Relaxed point defects in Mg2TeSe (R3m)

Each is one defect in a periodic cell, named by the atoms that it adds and removes. Nearby atoms may have rearranged, and its site needn't be the most stable one. Unless it was free, the lattice is the bulk crystal's, which may come from another functional.

Mg in place of one Se atom (Mg25Se11Te12, charge +4), loosely relaxed in r2SCAN+rVV10:
48
Lattice="-8.7358 2.5218 -7.1566 -2.1839 -8.8263 -7.1566 -10.9197 1.2609 7.1566" pbc="T T T"
Mg -10.827 -2.804 -10.848
Mg -10.964 -6.34 -9.196
Te -4.52 -7.495 -8.303
Te -10.919 -3.804 -8.272
Te -15.315 -3.714 -8.273
Te -6.474 -3.722 -8.278
Te -8.747 -0.157 -8.288
Mg -17.449 -5.035 -7.219
Mg -13.27 -5.016 -7.168
Mg -8.562 -4.931 -7.13
Mg -15.237 -1.232 -7.142
Mg -10.992 -1.125 -7.107
Se -13.031 -5.172 -4.667
Se -4.365 -5.056 -4.686
Se -17.3 -4.95 -4.665
Se -19.493 -1.157 -4.663
Se -6.553 -1.248 -4.673
Se -8.665 -4.996 -4.624
Se -10.981 -1.415 -4.621
Se -15.114 -1.162 -4.584
Se -13.272 2.546 -4.616
Mg -4.459 -2.579 -3.975
Mg -15.198 -6.303 -3.941
Mg -6.538 -6.292 -3.86
Mg -10.796 -6.23 -3.855
Mg -13.111 -2.753 -3.943
Mg -8.717 -2.507 -3.857
Mg -17.325 -2.437 -3.865
Mg -15.494 1.366 -3.937
Mg -5.634 0.849 -3.658
Mg -12.339 0.442 -3.524
Te -13.033 -2.482 -1.175
Te -4.381 -2.532 -1.194
Te -10.972 1.227 -1.177
Te -15.205 1.302 -1.169
Te -10.912 -6.29 -1.061
Te -8.685 -2.569 -1.115
Te -6.566 1.281 -1.088
Mg -10.897 -3.756 -0.061
Mg -15.204 -3.718 -0.09
Mg -17.367 0.059 -0.074
Mg -8.797 -0.154 0.006
Mg -13.224 -0.078 0.079
Mg -4.283 -0.136 0.055
Se -8.814 0.127 2.506
Se -13.15 -0.028 2.582
Mg -10.877 -1.186 3.234
Mg -11.01 1.219 6.419

Mg in place of one Se atom (Mg25Se11Te12, charge -2), loosely relaxed in r2SCAN+rVV10:
48
Lattice="-8.7358 2.5218 -7.1566 -2.1839 -8.8263 -7.1566 -10.9197 1.2609 7.1566" pbc="T T T"
Mg -10.867 -6.278 -13.22
Mg -10.813 -3.685 -11.556
Mg -10.948 -6.323 -10.402
Te -10.936 -3.868 -8.409
Te -15.271 -3.784 -8.219
Te -6.576 -3.796 -8.201
Te -4.238 -7.673 -8.008
Te -8.762 0.166 -8.014
Mg -8.782 -5.071 -7.165
Mg -10.882 -1.357 -7.2
Mg -13.085 -5.083 -7.144
Mg -4.399 -5.097 -7.117
Mg -17.477 -5.006 -7.111
Mg -15.288 -1.259 -7.136
Mg -6.615 -1.261 -7.119
Se -13.049 -5.109 -4.566
Se -17.178 -5.013 -4.556
Se -8.736 -5.047 -4.588
Se -4.435 -4.953 -4.571
Se -11.022 -1.485 -4.637
Se -6.506 -1.372 -4.574
Se -15.29 -1.261 -4.56
Se -19.479 -1.024 -4.558
Mg -6.413 1.296 -4.407
Mg -11.039 1.19 -4.318
Mg -6.534 -6.312 -3.861
Mg -8.735 -2.506 -3.865
Mg -13.166 -2.614 -3.797
Mg -17.479 -2.528 -3.829
Mg -4.367 -2.524 -3.793
Mg -15.4 1.255 -3.799
Mg -10.864 -6.275 -3.697
Mg -15.163 -6.345 -3.649
Te -6.635 1.29 -1.259
Te -10.953 1.246 -1.156
Te -8.732 -2.509 -1.066
Te -13.117 -2.531 -1
Te -4.355 -2.512 -1.001
Te -15.304 1.254 -1.001
Te -11.012 -6.362 -0.922
Mg -10.891 -3.812 0.043
Mg -8.764 0.036 0.006
Mg -4.435 0.083 -0.042
Mg -13.087 0.011 0.067
Se -4.611 0.023 2.522
Se -13.091 0.008 2.638
Se -8.767 0.079 2.585
Mg -10.894 -1.134 3.503

Mg in place of one Se atom (Mg25Se11Te12, charge -4), relaxed in r2SCAN+rVV10:
48
Lattice="-8.7358 2.5218 -7.1566 -2.1839 -8.8263 -7.1566 -10.9197 1.2609 7.1566" pbc="T T T"
Mg -11.033 -6.356 -13.322
Mg -10.835 -3.952 -11.569
Mg -11.039 -6.35 -10.075
Te -4.225 -7.618 -8.253
Te -15.305 -3.78 -8.181
Te -6.503 -3.764 -8.191
Te -10.864 -3.644 -8.238
Te -8.705 0.153 -8.241
Mg -8.734 -5.052 -7.209
Mg -17.592 -4.994 -7.163
Mg -13.025 -5.012 -7.215
Mg -4.366 -5.169 -7.099
Mg -15.279 -1.251 -7.119
Mg -6.654 -1.21 -7.106
Mg -10.796 -1.104 -7
Se -13.08 -5.088 -4.644
Se -17.313 -4.981 -4.623
Se -8.678 -5.015 -4.628
Se -4.418 -5.004 -4.552
Se -6.55 -1.316 -4.557
Se -19.513 -1.142 -4.614
Se -10.998 -1.461 -4.465
Se -15.27 -1.252 -4.544
Se -13.321 2.55 -4.456
Mg -10.907 1.268 -4.399
Mg -6.676 1.421 -4.384
Mg -10.843 -6.261 -3.883
Mg -15.255 -6.308 -3.831
Mg -6.532 -6.299 -3.821
Mg -13.151 -2.633 -3.785
Mg -4.448 -2.561 -3.775
Mg -17.458 -2.515 -3.823
Mg -8.721 -2.516 -3.823
Mg -15.417 1.275 -3.785
Te -11.014 -6.368 -1.168
Te -6.394 1.227 -1.081
Te -13.124 -2.541 -0.994
Te -8.753 -2.544 -1.027
Te -4.35 -2.518 -0.976
Te -15.31 1.246 -0.994
Te -10.984 1.226 -0.997
Mg -8.669 0.051 -0.069
Mg -10.943 -3.93 0.005
Mg -13.133 -0.023 0.122
Mg -4.16 0.018 0.166
Se -8.766 0.046 2.504
Se -13.169 -0.037 2.658
Mg -10.904 -1.22 3.336

Mg in place of one Se atom (Mg25Se11Te12, charge +3, atomic moments summing to 0.2 μB), relaxed in r2SCAN+rVV10:
48
Lattice="-8.7358 2.5218 -7.1566 -2.1839 -8.8263 -7.1566 -10.9197 1.2609 7.1566" pbc="T T T"
Mg -10.864 -3.218 -10.985
Mg -10.932 -6.297 -9.609
Te -10.914 -3.811 -8.26
Te -6.512 -3.759 -8.29
Te -15.283 -3.736 -8.275
Te -4.44 -7.521 -8.238
Te -8.731 -0.082 -8.23
Mg -17.416 -5.035 -7.193
Mg -10.966 -1.196 -7.163
Mg -13.201 -4.982 -7.128
Mg -8.616 -4.976 -7.139
Se -4.396 -5.022 -4.654
Se -6.541 -1.303 -4.652
Se -13.069 -5.114 -4.614
Se -17.331 -4.996 -4.638
Se -8.711 -5.029 -4.623
Se -10.981 -1.436 -4.643
Se -19.545 -1.173 -4.637
Se -15.234 -1.229 -4.61
Mg -15.219 -6.328 -3.882
Mg -10.859 -6.271 -3.865
Mg -6.554 -6.276 -3.867
Mg -13.176 -2.658 -3.869
Mg -17.396 -2.481 -3.887
Mg -8.715 -2.537 -3.869
Mg -4.38 -2.536 -3.91
Mg -15.447 1.266 -3.87
Mg -6.001 1.008 -3.821
Mg -11.758 0.782 -3.724
Te -10.86 -6.271 -1.067
Te -13.061 -2.498 -1.108
Te -8.705 -2.526 -1.122
Te -4.383 -2.525 -1.141
Te -15.249 1.289 -1.107
Te -10.905 1.287 -1.129
Te -6.586 1.283 -1.116
Mg -15.251 -3.726 -0.054
Mg -17.403 0.003 -0.051
Mg -6.539 -3.763 -0.003
Mg -10.887 -3.741 -0.035
Mg -8.75 -0.101 0.022
Mg -4.341 -0.065 -0.007
Mg -13.182 -0.044 0.039
Se -4.557 0.039 2.512
Se -8.785 0.063 2.538
Se -13.108 -0.006 2.561
Mg -10.906 -1.201 3.278
Mg -10.923 1.262 6.686

Mg in place of one Se atom (Mg25Se11Te12, charge +1, atomic moments summing to 0.2 μB), relaxed in r2SCAN+rVV10:
48
Lattice="-8.7358 2.5218 -7.1566 -2.1839 -8.8263 -7.1566 -10.9197 1.2609 7.1566" pbc="T T T"
Mg -10.839 -6.276 -13.493
Mg -10.997 -3.491 -11.269
Mg -10.881 -6.28 -10.101
Te -10.908 -3.826 -8.367
Te -6.582 -3.8 -8.259
Te -15.278 -3.776 -8.238
Te -4.189 -7.64 -8.021
Te -8.709 0.178 -8.029
Mg -10.874 -1.25 -7.241
Mg -17.432 -5.031 -7.107
Mg -13.11 -4.997 -7.133
Mg -8.728 -5.043 -7.124
Se -10.969 -1.411 -4.671
Se -13.068 -5.094 -4.575
Se -8.804 -5.084 -4.565
Se -4.494 -4.926 -4.645
Se -6.514 -1.428 -4.643
Se -15.295 -1.265 -4.591
Se -17.326 -5.067 -4.54
Se -19.609 -1.132 -4.543
Mg -6.337 1.056 -4.134
Mg -6.581 -6.275 -3.855
Mg -8.725 -2.562 -3.855
Mg -17.485 -2.53 -3.865
Mg -4.308 -2.486 -3.864
Mg -11.422 0.978 -3.944
Mg -13.164 -2.598 -3.843
Mg -15.388 1.246 -3.842
Mg -15.192 -6.333 -3.686
Mg -10.94 -6.318 -3.653
Te -10.831 1.313 -1.23
Te -6.585 1.29 -1.223
Te -13.077 -2.5 -1.063
Te -8.727 -2.519 -1.081
Te -4.356 -2.516 -1.085
Te -15.256 1.277 -1.062
Te -10.996 -6.352 -0.814
Mg -4.337 0.035 -0.089
Mg -15.305 -3.774 -0.046
Mg -10.893 -3.759 0.046
Mg -6.54 -3.777 -0.001
Mg -17.468 -0.023 -0.043
Mg -13.086 0.011 0.006
Mg -8.696 -0.03 0.021
Se -4.532 0.035 2.482
Se -13.044 0.034 2.572
Se -8.764 0.054 2.579
Mg -10.898 -1.171 3.465

Mg in place of one Se atom (Mg25Se11Te12, charge -1, atomic moments summing to 0.3 μB), relaxed in r2SCAN+rVV10:
48
Lattice="-8.7358 2.5218 -7.1566 -2.1839 -8.8263 -7.1566 -10.9197 1.2609 7.1566" pbc="T T T"
Mg -10.809 -6.282 -13.275
Mg -10.981 -3.646 -11.455
Mg -10.879 -6.302 -10.331
Te -10.917 -3.836 -8.386
Te -15.272 -3.784 -8.22
Te -6.585 -3.8 -8.226
Te -4.2 -7.667 -8.009
Te -8.737 0.177 -8.027
Mg -4.405 -5.077 -7.155
Mg -13.079 -5.048 -7.151
Mg -10.865 -1.316 -7.207
Mg -8.769 -5.063 -7.139
Mg -17.457 -5.016 -7.095
Mg -15.277 -1.256 -7.144
Mg -6.594 -1.275 -7.148
Se -13.058 -5.09 -4.573
Se -8.785 -5.069 -4.562
Se -4.494 -4.912 -4.606
Se -10.995 -1.418 -4.636
Se -6.499 -1.441 -4.6
Se -15.302 -1.267 -4.57
Se -17.257 -5.049 -4.537
Se -19.577 -1.101 -4.541
Mg -6.428 1.15 -4.342
Mg -11.136 1.171 -4.186
Mg -6.565 -6.292 -3.854
Mg -8.737 -2.533 -3.855
Mg -13.156 -2.588 -3.817
Mg -17.497 -2.536 -3.845
Mg -4.313 -2.492 -3.814
Mg -15.384 1.248 -3.814
Mg -15.179 -6.331 -3.661
Mg -10.916 -6.304 -3.665
Te -10.882 1.281 -1.226
Te -6.604 1.293 -1.242
Te -8.73 -2.511 -1.063
Te -13.103 -2.522 -1.023
Te -4.345 -2.508 -1.026
Te -15.285 1.263 -1.021
Te -11.012 -6.358 -0.855
Mg -4.392 0.079 -0.061
Mg -13.066 0.02 0.011
Mg -8.726 0.02 0.006
Mg -10.892 -3.786 0.056
Se -4.575 0.031 2.51
Se -13.054 0.031 2.587
Se -8.766 0.058 2.583
Mg -10.9 -1.173 3.48

Mg in place of one Se atom (Mg25Se11Te12, charge -3, atomic moments summing to 0.3 μB), loosely relaxed in r2SCAN+rVV10:
48
Lattice="-8.7358 2.5218 -7.1566 -2.1839 -8.8263 -7.1566 -10.9197 1.2609 7.1566" pbc="T T T"
Mg -11.008 -6.344 -13.214
Mg -10.832 -3.791 -11.526
Mg -11.021 -6.349 -10.304
Te -10.889 -3.76 -8.335
Te -15.271 -3.775 -8.199
Te -6.538 -3.779 -8.193
Te -4.228 -7.639 -8.128
Te -8.731 0.158 -8.125
Mg -13.039 -5.056 -7.185
Mg -8.756 -5.062 -7.179
Mg -4.376 -5.122 -7.112
Mg -17.516 -4.991 -7.145
Mg -10.832 -1.263 -7.103
Mg -15.265 -1.248 -7.127
Mg -6.624 -1.234 -7.116
Se -13.068 -5.111 -4.609
Se -17.251 -4.999 -4.593
Se -8.719 -5.037 -4.597
Se -4.432 -4.967 -4.564
Se -11.014 -1.498 -4.552
Se -15.282 -1.258 -4.55
Se -6.524 -1.347 -4.568
Se -19.499 -1.085 -4.589
Se -13.355 2.553 -4.543
Mg -11.017 1.202 -4.402
Mg -6.529 1.344 -4.349
Mg -10.866 -6.274 -3.76
Mg -6.536 -6.301 -3.84
Mg -13.166 -2.637 -3.791
Mg -17.472 -2.523 -3.822
Mg -8.724 -2.515 -3.843
Mg -4.398 -2.533 -3.784
Mg -15.424 1.264 -3.791
Mg -15.215 -6.328 -3.734
Te -6.504 1.264 -1.171
Te -10.949 1.244 -1.131
Te -11.022 -6.368 -1.01
Te -13.109 -2.53 -0.999
Te -8.725 -2.519 -1.046
Te -4.333 -2.506 -0.985
Te -15.297 1.255 -0.999
Mg -10.897 -3.857 0.017
Mg -8.713 0.057 -0.035
Mg -13.083 0.01 0.077
Mg -4.315 0.069 0.065
Se -8.779 0.066 2.543
Se -13.125 -0.01 2.635
Mg -10.904 -1.181 3.426

Mg in place of one Te atom (Mg25Se12Te11, charge +2), relaxed in r2SCAN+rVV10:
48
Lattice="-8.7358 2.5218 -7.1566 -2.1839 -8.8263 -7.1566 -10.9197 1.2609 7.1566" pbc="T T T"
Se -10.831 -6.255 -11.714
Mg -10.933 -3.79 -10.839
Te -4.247 -7.542 -8.186
Te -15.564 -3.734 -8.166
Te -6.433 -3.715 -8.152
Te -8.657 0.094 -8.181
Te -10.969 -3.826 -7.968
Mg -17.847 -4.916 -7.116
Mg -13.416 -4.9 -7.084
Mg -8.548 -4.94 -7.109
Mg -4.291 -5.04 -7.044
Mg -15.232 -1.238 -7.049
Mg -10.849 -1.17 -7.043
Mg -6.511 -1.197 -7.045
Mg -10.975 -6.338 -5.952
Se -8.94 -5.169 -4.482
Se -12.964 -5.137 -4.47
Se -4.393 -5.071 -4.469
Se -17.531 -5.034 -4.543
Se -19.675 -1.316 -4.538
Se -15.264 -1.255 -4.495
Se -6.587 -1.273 -4.469
Se -10.89 -1.206 -4.477
Se -13.035 2.511 -4.477
Mg -15.316 -6.33 -3.822
Mg -6.587 -6.331 -3.796
Mg -8.772 -2.551 -3.798
Mg -17.466 -2.522 -3.788
Mg -13.052 -2.501 -3.758
Mg -4.391 -2.536 -3.777
Mg -15.234 1.28 -3.758
Mg -10.813 1.316 -3.757
Mg -6.563 1.249 -3.684
Mg -10.948 -6.348 -2.773
Te -8.823 -2.793 -1.008
Te -13.001 -2.558 -0.978
Te -4.337 -2.509 -0.988
Te -15.271 1.369 -0.98
Te -10.798 1.325 -0.861
Te -6.608 1.234 -0.812
Mg -12.858 -7.422 -0.004
Mg -10.995 -4.15 0.049
Mg -8.76 -0.347 0.071
Mg -13.092 0.01 0.065
Mg -4.246 0.009 0.113
Se -13.129 -0.015 2.619
Se -8.74 0.162 2.687
Mg -10.957 -1.272 3.34

Mg in place of one Te atom (Mg25Se12Te11, charge +4), relaxed in r2SCAN+rVV10:
48
Lattice="-8.7358 2.5218 -7.1566 -2.1839 -8.8263 -7.1566 -10.9197 1.2609 7.1566" pbc="T T T"
Se -10.896 -6.313 -11.522
Mg -10.992 -3.767 -10.925
Te -6.464 -3.736 -8.25
Te -15.454 -3.638 -8.298
Te -4.225 -7.461 -8.181
Te -8.693 0.006 -8.216
Te -10.889 -3.756 -8.148
Mg -8.619 -4.944 -7.169
Mg -13.231 -4.808 -7.223
Mg -15.197 -1.175 -7.111
Mg -4.361 -4.977 -7.028
Mg -6.508 -1.353 -7.002
Mg -11.048 -1.303 -7.033
Mg -16.9 -5.274 -6.816
Mg -9.305 2.238 -6.733
Mg -10.986 -6.194 -4.922
Se -13.181 -4.959 -4.642
Se -8.764 -5.031 -4.608
Se -15.248 -1.25 -4.576
Se -12.98 2.562 -4.579
Se -4.392 -5.019 -4.501
Se -19.684 -1.315 -4.535
Se -10.889 -1.173 -4.516
Se -6.585 -1.247 -4.499
Se -17.468 -5.049 -4.432
Mg -15.083 1.24 -4.061
Mg -6.577 -6.289 -3.919
Mg -17.42 -2.486 -3.856
Mg -13.046 -2.465 -3.861
Mg -8.774 -2.524 -3.872
Mg -15.25 -6.304 -3.769
Mg -4.44 -2.53 -3.78
Mg -6.534 1.225 -3.705
Mg -10.909 1.282 -3.628
Mg -17.478 2.513 -2.095
Te -8.732 -2.654 -1.086
Te -13.13 -2.524 -1.086
Te -15.293 1.308 -1.128
Te -4.307 -2.417 -1.026
Te -6.558 1.3 -0.925
Te -10.946 1.371 -0.862
Mg -8.751 -0.106 -0.194
Mg -4.29 0.11 0.011
Mg -13.039 -0.073 0.067
Mg -10.954 -3.444 0.156
Se -13.216 0.038 2.589
Se -8.776 -0.009 2.572
Mg -11.159 -1.337 3.222

Mg in place of one Te atom (Mg25Se12Te11, charge -2), relaxed in r2SCAN+rVV10:
48
Lattice="-8.7358 2.5218 -7.1566 -2.1839 -8.8263 -7.1566 -10.9197 1.2609 7.1566" pbc="T T T"
Se -10.936 -6.319 -11.736
Mg -10.976 -3.842 -11.008
Te -15.611 -3.839 -8.206
Te -6.593 -3.777 -8.19
Te -11.03 -3.716 -8.208
Te -8.687 0.174 -8.199
Te -4.057 -7.605 -8.099
Mg -13.293 -4.951 -7.161
Mg -10.882 -1.179 -7.163
Mg -8.84 -5.024 -7.136
Mg -18.107 -4.802 -7.023
Se -13.135 -4.978 -4.622
Se -8.801 -4.954 -4.593
Se -4.435 -5.049 -4.573
Se -19.72 -1.378 -4.576
Se -15.271 -1.412 -4.64
Se -10.923 -1.223 -4.591
Se -6.526 -1.21 -4.597
Se -13.091 2.524 -4.59
Se -17.376 -5.098 -4.472
Mg -8.703 -2.482 -3.856
Mg -4.373 -2.518 -3.856
Mg -15.154 1.035 -3.896
Mg -6.536 1.34 -3.874
Mg -6.687 -6.26 -3.836
Mg -17.51 -2.579 -3.83
Mg -13.097 -2.543 -3.798
Mg -10.897 1.29 -3.811
Mg -15.187 -6.286 -3.727
Mg -11.067 -5.547 -2.902
Te -8.863 -2.58 -1.081
Te -4.401 -2.502 -1.052
Te -15.225 1.276 -1.088
Te -13.063 -2.482 -1.011
Te -6.482 1.247 -1.034
Te -10.877 1.309 -1.005
Mg -11.017 -4.301 -0.092
Mg -6.637 -3.809 -0.061
Mg -12.259 -7.061 -0.01
Mg -15.268 -3.768 -0.016
Mg -8.695 -0.064 -0.011
Mg -17.446 0.043 -0.024
Mg -13.06 0.004 0.046
Mg -4.2 0.06 -0.008
Se -8.699 -0.545 2.488
Se -13.087 -0.008 2.62
Mg -10.99 -1.456 3.316
Mg -8.585 0.524 4.876

Mg in place of one Te atom (Mg25Se12Te11, charge -4), loosely relaxed in r2SCAN+rVV10:
48
Lattice="-8.7358 2.5218 -7.1566 -2.1839 -8.8263 -7.1566 -10.9197 1.2609 7.1566" pbc="T T T"
Se -11.08 -6.276 -11.489
Mg -11.139 -3.766 -10.914
Te -15.66 -3.841 -8.368
Te -6.426 -3.689 -8.377
Te -8.734 0.162 -8.15
Te -11.07 -3.739 -8.135
Te -3.999 -7.71 -7.994
Mg -8.668 -4.979 -7.486
Mg -13.401 -4.98 -7.267
Mg -10.993 -1.127 -7.223
Mg -21 -4.93 -6.772
Mg -15.987 -1.588 -6.794
Mg -17.954 -4.669 -6.496
Se -8.717 -4.985 -4.947
Se -13.13 -5.007 -4.722
Se -6.531 -1.262 -4.653
Se -13.147 2.574 -4.676
Se -4.471 -4.983 -4.644
Se -10.916 -1.214 -4.643
Se -15.034 -1.153 -4.397
Mg -10.908 -6.455 -4.3
Mg -17.398 -2.477 -4.167
Se -19.881 -1.251 -4.203
Se -17.217 -5.157 -4.1
Mg -8.717 -2.523 -4.068
Mg -6.504 1.349 -4.118
Mg -6.656 -6.251 -3.977
Mg -4.413 -2.502 -3.751
Mg -11.052 1.274 -3.798
Mg -12.983 -2.551 -3.683
Mg -15.271 1.336 -3.727
Mg -15.063 -6.394 -3.631
Mg -10.515 -6.048 -1.642
Te -8.844 -2.589 -1.326
Te -6.492 1.225 -1.182
Te -4.641 -2.645 -0.978
Te -10.993 1.232 -1.005
Te -12.837 -2.722 -0.878
Te -15.262 1.472 -0.933
Mg -8.706 -0.132 -0.22
Mg -15.228 -3.804 -0.091
Mg -4.252 -0.049 -0.113
Mg -17.433 0.085 -0.066
Mg -13.218 -0.128 -0.027
Mg -10.499 -4.244 0.511
Se -8.772 -0.249 2.338
Se -13.13 -0.024 2.599
Mg -10.974 -1.267 3.372

Mg in place of one Te atom (Mg25Se12Te11, charge +3, atomic moments summing to 0.2 μB), loosely relaxed in r2SCAN+rVV10:
48
Lattice="-8.7358 2.5218 -7.1566 -2.1839 -8.8263 -7.1566 -10.9197 1.2609 7.1566" pbc="T T T"
Se -10.855 -6.271 -11.62
Mg -10.959 -3.778 -10.826
Te -4.291 -7.502 -8.173
Te -15.538 -3.694 -8.205
Te -6.412 -3.704 -8.152
Te -8.643 0.035 -8.17
Te -10.96 -3.835 -7.979
Mg -13.406 -4.894 -7.136
Mg -8.524 -4.924 -7.144
Mg -17.458 -5.14 -6.954
Mg -4.309 -5.024 -6.995
Mg -15.204 -1.219 -7.034
Mg -10.86 -1.196 -7.045
Mg -6.505 -1.222 -6.995
Mg -8.863 2.448 -6.982
Mg -10.96 -6.331 -6.105
Se -8.939 -5.167 -4.535
Se -12.96 -5.137 -4.523
Se -15.256 -1.25 -4.5
Se -10.893 -1.208 -4.486
Se -13.04 2.511 -4.486
Se -17.495 -5.051 -4.44
Se -4.402 -5.066 -4.443
Se -19.672 -1.281 -4.434
Se -6.586 -1.285 -4.443
Mg -15.268 -6.352 -3.798
Mg -6.602 -6.339 -3.84
Mg -8.787 -2.557 -3.84
Mg -17.435 -2.504 -3.776
Mg -13.045 -2.506 -3.81
Mg -4.388 -2.536 -3.758
Mg -15.24 1.294 -3.812
Mg -6.563 1.22 -3.672
Mg -10.855 1.294 -3.717
Mg -10.949 -6.336 -3.055
Te -8.781 -2.793 -1.047
Te -13.074 -2.539 -1.023
Te -4.32 -2.499 -0.983
Te -15.289 1.295 -1.025
Te -10.829 1.309 -0.861
Te -6.61 1.25 -0.827
Mg -8.75 -0.342 0.014
Mg -13.103 0.002 0.075
Mg -4.277 0.013 0.111
Mg -10.996 -3.711 0.211
Se -13.132 -0.018 2.626
Se -8.741 0.16 2.63
Mg -10.95 -1.222 3.361

Mg in place of one Te atom (Mg25Se12Te11, charge +1, atomic moments summing to 0.3 μB), loosely relaxed in r2SCAN+rVV10:
48
Lattice="-8.7358 2.5218 -7.1566 -2.1839 -8.8263 -7.1566 -10.9197 1.2609 7.1566" pbc="T T T"
Se -10.877 -6.28 -11.618
Mg -10.92 -3.791 -10.831
Te -4.202 -7.549 -8.172
Te -15.598 -3.754 -8.177
Te -6.396 -3.686 -8.162
Te -8.637 0.231 -8.111
Te -10.971 -3.803 -7.973
Mg -8.531 -4.933 -7.183
Mg -18.028 -4.796 -7.155
Mg -4.266 -5.042 -7.053
Mg -13.432 -4.887 -7.093
Mg -21.425 -4.702 -7.051
Mg -15.265 -1.25 -7.074
Mg -6.511 -1.162 -7.058
Mg -10.814 -1.138 -7.051
Mg -10.961 -6.357 -5.969
Se -8.883 -5.151 -4.601
Se -17.528 -5.037 -4.555
Se -12.974 -5.138 -4.516
Se -4.39 -5.075 -4.472
Se -15.258 -1.267 -4.507
Se -6.591 -1.279 -4.471
Se -10.899 -1.221 -4.482
Se -13.053 2.505 -4.489
Se -19.672 -1.244 -4.412
Mg -15.311 -6.313 -3.817
Mg -6.6 -6.328 -3.808
Mg -8.777 -2.58 -3.807
Mg -17.473 -2.524 -3.792
Mg -4.392 -2.539 -3.777
Mg -15.261 1.273 -3.755
Mg -13.057 -2.535 -3.745
Mg -10.85 1.295 -3.732
Mg -6.561 1.257 -3.69
Mg -10.824 -6.466 -2.789
Te -8.902 -2.88 -1.019
Te -12.957 -2.577 -0.954
Te -4.342 -2.516 -0.986
Te -15.271 1.421 -0.968
Te -10.824 1.322 -0.858
Te -6.605 1.215 -0.833
Mg -8.787 -0.404 -0.007
Mg -13.121 -0.003 0.067
Mg -4.225 0.017 0.099
Mg -11.052 -4.345 0.19
Se -13.136 -0.009 2.63
Se -8.733 0.075 2.565
Mg -10.94 -1.222 3.4

Mg in place of one Te atom (Mg25Se12Te11, charge -1, atomic moments summing to 0.3 μB), relaxed in r2SCAN+rVV10:
48
Lattice="-8.7358 2.5218 -7.1566 -2.1839 -8.8263 -7.1566 -10.9197 1.2609 7.1566" pbc="T T T"
Se -10.913 -6.32 -11.729
Mg -10.991 -3.845 -10.965
Te -15.553 -3.83 -8.181
Te -6.584 -3.785 -8.175
Te -11.011 -3.698 -8.175
Te -8.66 0.223 -8.206
Te -4.094 -7.592 -8.146
Mg -13.243 -4.965 -7.12
Mg -8.837 -5.04 -7.144
Mg -18.088 -4.668 -7.1
Mg -10.874 -1.151 -7.15
Se -4.426 -5.054 -4.563
Se -13.101 -4.988 -4.572
Se -8.762 -4.938 -4.597
Se -15.259 -1.404 -4.607
Se -10.908 -1.214 -4.583
Se -6.524 -1.203 -4.594
Se -13.085 2.533 -4.582
Se -17.432 -5.07 -4.542
Se -19.733 -1.382 -4.515
Mg -8.691 -2.46 -3.859
Mg -4.38 -2.523 -3.851
Mg -15.152 1.056 -3.902
Mg -15.234 -6.274 -3.781
Mg -6.655 -6.267 -3.81
Mg -17.502 -2.571 -3.808
Mg -13.081 -2.53 -3.792
Mg -10.892 1.298 -3.818
Mg -6.532 1.322 -3.811
Mg -10.921 -5.637 -3.104
Te -8.876 -2.669 -1.087
Te -4.387 -2.491 -1.051
Te -15.276 1.366 -1.079
Te -13.029 -2.542 -0.994
Te -6.515 1.221 -1.002
Te -10.899 1.308 -1.017
Mg -12.386 -7.068 0.025
Mg -10.993 -4.31 0.025
Mg -15.272 -3.778 0.001
Mg -6.602 -3.802 -0.031
Mg -8.747 -0.119 -0.049
Mg -17.45 0.029 -0.017
Mg -13.091 -0.004 0.007
Mg -4.211 0.059 0.003
Se -8.721 -0.583 2.454
Se -13.116 0.002 2.584
Mg -11.027 -1.438 3.285
Mg -8.639 0.48 4.806

Mg in place of one Te atom (Mg25Se12Te11, charge -3, atomic moments summing to 0.2 μB), relaxed in r2SCAN+rVV10:
48
Lattice="-8.7358 2.5218 -7.1566 -2.1839 -8.8263 -7.1566 -10.9197 1.2609 7.1566" pbc="T T T"
Se -10.963 -6.327 -11.599
Mg -11.041 -3.798 -10.925
Te -15.644 -3.785 -8.39
Te -6.398 -3.784 -8.373
Te -4.035 -7.713 -8.133
Te -11.072 -3.848 -8.148
Te -8.742 0.089 -8.093
Mg -8.664 -5.024 -7.44
Mg -13.457 -5.02 -7.321
Mg -10.989 -1.247 -7.226
Mg -21.106 -4.965 -6.963
Mg -18.052 -4.485 -6.837
Mg -15.793 -1.499 -6.823
Se -8.697 -5.059 -4.9
Se -13.263 -5.024 -4.792
Se -10.872 -1.289 -4.654
Se -6.523 -1.304 -4.672
Se -13.067 2.52 -4.656
Se -4.412 -5.049 -4.634
Se -17.428 -5.171 -4.363
Se -14.982 -1.192 -4.365
Mg -10.962 -6.311 -4.103
Mg -17.332 -2.511 -4.134
Se -19.83 -1.174 -4.079
Mg -6.607 -6.296 -3.98
Mg -8.698 -2.594 -4.034
Mg -6.55 1.218 -3.897
Mg -15.252 -6.367 -3.78
Mg -4.392 -2.554 -3.774
Mg -10.948 1.204 -3.841
Mg -12.937 -2.624 -3.704
Mg -15.222 1.296 -3.714
Mg -11.218 -5.33 -1.546
Te -8.796 -2.542 -1.278
Te -10.989 1.2 -1.054
Te -6.474 1.172 -1.087
Te -4.597 -2.677 -0.988
Te -12.816 -2.736 -0.877
Te -15.303 1.503 -0.938
Mg -15.193 -3.849 -0.067
Mg -13.236 -0.094 -0.052
Mg -8.732 -0.094 -0.105
Mg -4.211 -0.098 -0.082
Mg -17.408 -0.001 -0.103
Mg -10.205 -4.085 0.741
Se -8.723 -0.109 2.471
Se -13.139 -0.038 2.569
Mg -10.948 -1.178 3.433
